Relaxed surfaces of TaCoB2 (Pnma)

Miller indices refer to the conventional cell with roughly a = 5.9 Å, b = 3.2 Å, c = 8.2 Å. A slab's termination, or an adsorbate's site, needn't be the most stable one. Unless it was free, the lattice is the bulk crystal's, which may come from another functional.

A (210) slab (32 B, 16 Co and 16 Ta atoms), relaxed in RPBE:
64
Lattice="8.2076 0 0 0 8.7049 0 0 0 22.5688" pbc="T T F"
Co 7.234 0.445 7.582
B 7.578 2.431 7.62
Co 5.077 4.798 7.582
B 4.734 6.783 7.62
B 2.79 2.167 7.907
B 1.313 6.519 7.907
B 6.892 4.016 8.028
B 5.419 8.368 8.028
Ta 5.186 2.019 8.078
Ta 7.125 6.372 8.078
Ta 1.092 4.117 8.213
Ta 3.012 8.47 8.213
B 3.478 3.707 8.414
B 0.626 8.06 8.414
Co 0.984 1.464 8.473
Co 3.12 5.817 8.473
Co 7.284 2.674 9.636
Co 5.028 7.026 9.636
B 4.723 0.382 9.716
B 7.589 4.735 9.716
B 1.369 0.14 10.005
B 2.735 4.493 10.005
Ta 5.186 4.316 10.134
Ta 7.126 8.669 10.134
Ta 3.015 2.086 10.302
Ta 1.089 6.439 10.302
B 5.485 1.938 10.369
B 6.826 6.29 10.369
B 0.624 1.688 10.624
B 3.479 6.04 10.624
Co 0.961 3.783 10.775
Co 3.143 8.135 10.775
Co 5.065 0.57 11.794
Co 7.247 4.922 11.794
B 4.728 2.665 11.945
B 7.583 7.017 11.945
B 1.381 2.415 12.2
B 2.722 6.767 12.2
Ta 7.119 2.266 12.267
Ta 5.193 6.619 12.267
Ta 1.082 0.036 12.435
Ta 3.022 4.389 12.435
B 5.472 4.212 12.564
B 6.839 8.565 12.564
Co 3.18 1.679 12.933
B 0.619 3.97 12.853
Co 0.924 6.031 12.933
B 3.485 8.323 12.853
Co 5.087 2.888 14.096
Co 7.224 7.241 14.096
B 7.582 0.645 14.155
B 4.73 4.997 14.155
Ta 5.196 0.235 14.356
Ta 7.116 4.588 14.356
B 2.789 0.337 14.541
Ta 1.083 2.333 14.491
B 1.315 4.689 14.541
Ta 3.021 6.686 14.491
B 6.894 2.186 14.661
B 5.417 6.538 14.661
B 3.474 1.922 14.949
B 0.63 6.274 14.949
Co 3.13 3.907 14.987
Co 0.974 8.259 14.987

A (210) slab with N added as an adsorbate (32 B, 16 Co, 1 N and 16 Ta atoms), relaxed in RPBE with the first 32 atoms held:
65
Lattice="8.2076 0 0 0 8.7049 0 0 0 22.5688" pbc="T T F"
Co 7.234 0.445 6.332
Co 5.077 4.798 6.332
B 7.578 2.431 6.37
B 4.734 6.783 6.37
B 2.79 2.167 6.657
B 1.313 6.519 6.657
Ta 5.186 2.019 6.828
B 6.892 4.016 6.778
Ta 7.125 6.372 6.828
B 5.419 8.368 6.778
Ta 1.092 4.117 6.963
Ta 3.012 8.47 6.963
Co 0.984 1.464 7.223
B 3.478 3.707 7.164
Co 3.12 5.817 7.223
B 0.626 8.06 7.164
Co 7.284 2.674 8.386
Co 5.028 7.026 8.386
B 4.723 0.382 8.466
B 7.589 4.735 8.466
B 1.369 0.14 8.755
B 2.735 4.493 8.755
Ta 5.186 4.316 8.884
Ta 7.126 8.669 8.884
B 5.485 1.938 9.119
Ta 3.015 2.086 9.052
B 6.826 6.29 9.119
Ta 1.089 6.439 9.052
B 0.624 1.688 9.374
B 3.479 6.04 9.374
Co 0.961 3.783 9.525
Co 3.143 8.135 9.525
Co 5.067 0.569 10.531
Co 7.242 4.927 10.545
B 4.732 2.665 10.686
B 7.582 7.023 10.683
B 1.38 2.412 10.943
Ta 7.117 2.259 11.016
Ta 5.182 6.616 11.038
B 2.724 6.765 10.961
Ta 1.081 0.029 11.18
Ta 3.02 4.384 11.188
B 5.472 4.213 11.316
B 6.834 8.573 11.318
Co 3.182 1.677 11.647
B 0.62 3.96 11.598
B 3.5 8.301 11.642
Co 0.934 6.01 11.662
Co 5.092 2.85 12.843
Co 7.262 7.212 12.781
B 7.576 0.629 12.901
B 4.753 4.933 12.864
Ta 7.133 4.548 13.114
Ta 5.18 0.202 13.198
B 2.705 0.385 13.179
Ta 1.075 2.331 13.233
B 1.328 4.685 13.275
Ta 3.064 6.703 13.344
B 6.897 2.167 13.419
B 5.524 6.423 13.554
B 3.459 1.927 13.667
Co 3.139 3.909 13.718
B 0.627 6.258 13.679
Co 0.975 8.242 13.732
N 4.711 7.312 14.414

A (210) slab with N added as an adsorbate (32 B, 16 Co, 1 N and 16 Ta atoms), relaxed in RPBE with the first 32 atoms held:
65
Lattice="8.2076 0 0 0 8.7049 0 0 0 22.5688" pbc="T T F"
Co 7.234 0.445 6.332
Co 5.077 4.798 6.332
B 7.578 2.431 6.37
B 4.734 6.783 6.37
B 2.79 2.167 6.657
B 1.313 6.519 6.657
Ta 5.186 2.019 6.828
B 6.892 4.016 6.778
Ta 7.125 6.372 6.828
B 5.419 8.368 6.778
Ta 1.092 4.117 6.963
Ta 3.012 8.47 6.963
Co 0.984 1.464 7.223
B 3.478 3.707 7.164
Co 3.12 5.817 7.223
B 0.626 8.06 7.164
Co 7.284 2.674 8.386
Co 5.028 7.026 8.386
B 4.723 0.382 8.466
B 7.589 4.735 8.466
B 1.369 0.14 8.755
B 2.735 4.493 8.755
Ta 5.186 4.316 8.884
Ta 7.126 8.669 8.884
B 5.485 1.938 9.119
Ta 3.015 2.086 9.052
B 6.826 6.29 9.119
Ta 1.089 6.439 9.052
B 0.624 1.688 9.374
B 3.479 6.04 9.374
Co 0.961 3.783 9.525
Co 3.143 8.135 9.525
Co 5.062 0.571 10.544
Co 7.256 4.939 10.558
B 4.729 2.68 10.688
B 7.596 7.024 10.708
B 1.376 2.412 10.939
Ta 7.114 2.264 11.007
Ta 5.196 6.625 11.017
B 2.72 6.778 10.964
Ta 1.076 0.026 11.184
Ta 3.022 4.405 11.189
B 5.472 4.229 11.315
B 6.843 8.577 11.311
B 0.608 3.965 11.587
B 3.479 8.322 11.607
Co 3.18 1.697 11.657
Co 0.942 6.049 11.731
Co 5.081 2.902 12.833
Co 7.251 7.255 12.834
B 7.574 0.656 12.898
B 4.729 5.024 12.904
Ta 5.213 0.27 13.088
Ta 7.111 4.571 13.112
B 2.794 0.382 13.187
Ta 1.065 2.301 13.229
B 1.303 4.608 13.182
Ta 2.989 6.713 13.338
B 6.874 2.186 13.406
B 5.445 6.552 13.408
B 3.469 1.934 13.681
Co 3.123 3.905 13.728
B 0.586 6.156 13.87
Co 0.985 8.451 13.858
N 1.495 6.859 14.72
